Relaxed structures: BaFe2F8

In BaFe2F8, one F atom in 24 (site 2 of 4) was replaced by O or Cl. All runs used one cell of 33 atoms, in which the atoms and the lattice relaxed.

BaFe2F8 (C2), spin-polarized, relaxed in HSE06:
{"group": "C2", "cell": {"a": 13.944, "b": 4.712, "c": 4.773, "beta": 98.73}, "sites": [["Ba", "2a", 0, 0.9992, 0], ["F", "4c", 0.0921, 0.4764, 0.875], ["F", "4c", 0.099, 0.8793, 0.5126], ["F", "4c", 0.2035, 0.3722, 0.4277], ["F", "4c", 0.2045, 0.9355, 0.0308], ["Fe", "4c", 0.1948, 0.6489, 0.7183]]}

BaFe2F8 (C2), spin-polarized, relaxed in r2SCAN:
{"group": "C2", "cell": {"a": 13.848, "b": 4.683, "c": 4.755, "beta": 98.68}, "sites": [["Ba", "2b", 0, 0.9958, 0.5], ["F", "4c", 0.091, 0.4735, 0.3731], ["F", "4c", 0.0991, 0.8863, 0.0162], ["F", "4c", 0.2019, 0.3756, 0.9205], ["F", "4c", 0.2041, 0.9306, 0.5364], ["Fe", "4c", 0.1948, 0.6481, 0.2176]]}

O substituting for F (site 2 of 4) in BaFe2F8 (C2), 1 in 24, spin-polarized, relaxed in HSE06:
33
Lattice="0.7296 -4.721 -4.7473 -6.9276 2.3397 0.0154 0.7519 9.3838 -4.6864" pbc="T T T"
Ba 1.466 4.675 -9.415
Fe -1.454 3.035 -8.136
F -2.96 4.078 -7.407
F -0.264 4.117 -7.162
F -4.463 1.766 -7.034
F -4.466 6.472 -6.987
F -1.758 1.723 -6.754
F -1.744 6.42 -6.691
Fe -3.28 0.672 -6.069
Fe -3.282 5.375 -6.031
F -4.834 -0.139 -5.342
F -4.833 4.557 -5.3
F -4.77 9.254 -5.23
F -2.065 -0.319 -4.879
F -2.101 9.101 -4.872
Ba 0.727 -0.04 -4.768
F -2.071 4.364 -4.844
Ba 0.724 4.68 -4.73
F -3.385 -2.665 -4.558
F -3.382 2.018 -4.579
F -3.389 6.717 -4.547
F -0.624 -2.472 -4.129
F -0.629 2.202 -4.111
F -0.628 6.943 -4.117
Fe -2.174 -1.656 -3.38
Fe -2.178 3.005 -3.371
F -3.675 -0.608 -2.701
F -3.697 4.072 -2.686
F -0.94 -0.576 -2.439
F -0.997 4.101 -2.404
O -5.072 1.633 -2.229
F -2.491 1.711 -1.977
Fe -4.071 0.737 -1.347

O substituting for F (site 2 of 4) in BaFe2F8 (C2), 1 in 24, spin-polarized, relaxed in PBEsol:
33
Lattice="0.7137 -4.6877 -4.7234 -6.837 2.3173 0.012 0.7448 9.3088 -4.6524" pbc="T T T"
Fe -1.435 2.996 -8.086
F -2.943 4.053 -7.392
F -0.252 4.108 -7.134
F -4.422 1.774 -6.988
F -4.426 6.449 -6.937
F -1.721 1.713 -6.695
F -1.703 6.372 -6.622
Fe -3.247 0.653 -6.039
Fe -3.248 5.323 -6.001
F -4.803 -0.157 -5.31
F -4.8 4.506 -5.267
F -4.723 9.168 -5.204
F -2.026 -0.332 -4.87
F -2.06 9.023 -4.872
F -2.03 4.318 -4.832
Ba 0.723 -0.072 -4.712
Ba 0.714 4.613 -4.699
Ba 0.732 9.299 -4.646
F -3.365 -2.659 -4.512
F -3.352 1.988 -4.537
F -3.362 6.653 -4.502
F -0.594 -2.473 -4.11
F -0.593 2.171 -4.085
F -0.588 6.877 -4.096
Fe -2.146 -1.652 -3.357
Fe -2.146 2.975 -3.347
F -3.646 -0.599 -2.711
F -3.67 4.043 -2.694
F -0.913 -0.547 -2.435
F -0.972 4.088 -2.389
O -5.028 1.65 -2.225
F -2.452 1.694 -1.938
Fe -4.021 0.728 -1.341

O substituting for F (site 2 of 4) in BaFe2F8 (C2), 1 in 24, spin-polarized, relaxed in r2SCAN:
33
Lattice="0.7246 -4.6946 -4.7314 -6.8799 2.3193 0.0228 0.7587 9.3225 -4.66" pbc="T T T"
Ba 1.469 4.627 -9.383
Fe -1.437 3.004 -8.094
F -2.948 4.062 -7.404
F -0.255 4.117 -7.145
F -4.427 1.78 -6.986
F -4.428 6.461 -6.935
F -1.721 1.72 -6.69
F -1.707 6.387 -6.62
Fe -3.251 0.656 -6.045
Fe -3.254 5.332 -6.003
F -4.808 -0.16 -5.327
F -4.807 4.511 -5.282
F -4.732 9.176 -5.21
F -2.039 -0.35 -4.881
F -2.072 9.019 -4.877
F -2.042 4.307 -4.843
Ba 0.734 -0.058 -4.731
Ba 0.724 4.635 -4.707
F -3.37 -2.681 -4.511
F -3.355 1.976 -4.534
F -3.366 6.646 -4.494
F -0.607 -2.478 -4.096
F -0.603 2.171 -4.075
F -0.601 6.885 -4.083
Fe -2.16 -1.655 -3.359
Fe -2.157 2.978 -3.347
F -3.665 -0.591 -2.718
F -3.681 4.056 -2.703
F -0.937 -0.546 -2.438
F -0.983 4.1 -2.4
O -5.045 1.653 -2.218
F -2.456 1.705 -1.929
Fe -4.042 0.73 -1.341

Cl substituting for F (site 2 of 4) in BaFe2F8 (C2), 1 in 24, spin-polarized, relaxed in HSE06:
33
Lattice="0.6813 -4.7043 -4.797 -7.086 2.3599 -0.1078 0.6702 9.4222 -4.8125" pbc="T T T"
Ba 1.321 4.758 -9.428
Fe -1.591 3.036 -8.28
F -3.097 4.082 -7.554
F -0.367 4.095 -7.283
F -4.66 6.486 -7.155
F -1.896 1.734 -6.906
F -1.93 6.434 -6.938
Fe -3.463 0.707 -6.211
Fe -3.422 5.413 -6.199
F -5.008 -0.067 -5.455
F -4.99 4.607 -5.463
F -4.907 9.265 -5.346
Ba 0.546 0.054 -5.192
F -2.244 -0.275 -4.977
F -2.2 4.409 -5.033
Ba -6.388 7.032 -4.946
F -2.155 9.135 -4.913
F -3.514 2.093 -4.792
F -3.488 -2.655 -4.663
F -3.48 6.76 -4.709
F -0.763 2.217 -4.342
F -0.731 -2.374 -4.248
F -0.716 6.937 -4.226
Fe -2.305 3.028 -3.579
Fe -2.292 -1.617 -3.457
F -3.703 4.172 -2.802
F -3.835 -0.624 -2.715
F -1.024 4.123 -2.693
Cl -5.528 1.923 -2.516
F -1.245 -0.582 -2.356
F -5.336 6.472 -2.444
F -2.601 1.778 -2.141
Fe -4.052 0.67 -1.306

Cl substituting for F (site 2 of 4) in BaFe2F8 (C2), 1 in 24, spin-polarized, relaxed in PBEsol:
33
Lattice="0.6727 -4.6586 -4.7866 -6.9741 2.3247 -0.0922 0.6842 9.3251 -4.7932" pbc="T T T"
Ba 1.326 4.667 -9.387
Fe -1.55 2.993 -8.249
F -3.061 4.04 -7.551
F -0.33 4.069 -7.256
F -4.582 6.445 -7.112
F -1.829 1.72 -6.852
F -1.856 6.36 -6.887
Fe -3.398 0.681 -6.191
Fe -3.355 5.34 -6.174
F -4.948 -0.092 -5.433
F -4.928 4.532 -5.44
F -4.861 9.17 -5.314
Ba 0.553 0.012 -5.191
F -2.179 -0.282 -4.962
F -2.128 4.343 -5.033
Ba -6.274 6.925 -4.919
F -2.092 9.04 -4.895
F -3.478 2.062 -4.762
F -3.431 6.676 -4.672
F -3.456 -2.628 -4.621
F -0.702 2.163 -4.318
F -0.677 -2.363 -4.226
F -0.663 6.852 -4.213
Fe -2.25 2.97 -3.561
Fe -2.243 -1.612 -3.43
F -3.644 4.137 -2.814
F -3.787 -0.607 -2.719
F -0.98 4.109 -2.702
Cl -5.423 1.946 -2.493
F -5.251 6.418 -2.434
F -1.197 -0.578 -2.325
F -2.521 1.765 -2.101
Fe -4.011 0.666 -1.301

Cl substituting for F (site 2 of 4) in BaFe2F8 (C2), 1 in 24, spin-polarized, relaxed in r2SCAN:
33
Lattice="0.682 -4.6748 -4.7967 -7.0289 2.3323 -0.086 0.691 9.3471 -4.7936" pbc="T T T"
Ba 1.341 4.695 -9.407
Fe -1.559 2.993 -8.253
F -3.071 4.042 -7.554
F -0.339 4.064 -7.261
F -4.598 6.447 -7.12
F -1.837 1.715 -6.852
F -1.866 6.372 -6.886
Fe -3.42 0.685 -6.199
Fe -3.372 5.352 -6.176
F -4.97 -0.085 -5.44
F -4.939 4.544 -5.44
F -4.866 9.191 -5.314
Ba 0.55 0.027 -5.203
F -2.213 -0.292 -4.967
F -2.145 4.344 -5.039
Ba -6.318 6.957 -4.919
F -2.111 9.053 -4.891
F -3.493 2.064 -4.772
F -3.443 6.684 -4.67
F -3.469 -2.65 -4.626
F -0.73 2.164 -4.311
F -0.703 -2.366 -4.225
F -0.682 6.865 -4.201
Fe -2.274 2.984 -3.566
Fe -2.268 -1.615 -3.434
F -3.66 4.157 -2.816
F -3.816 -0.618 -2.715
F -1.001 4.11 -2.708
Cl -5.463 1.944 -2.501
F -5.278 6.431 -2.437
F -1.229 -0.572 -2.327
F -2.549 1.771 -2.097
Fe -4.025 0.666 -1.295
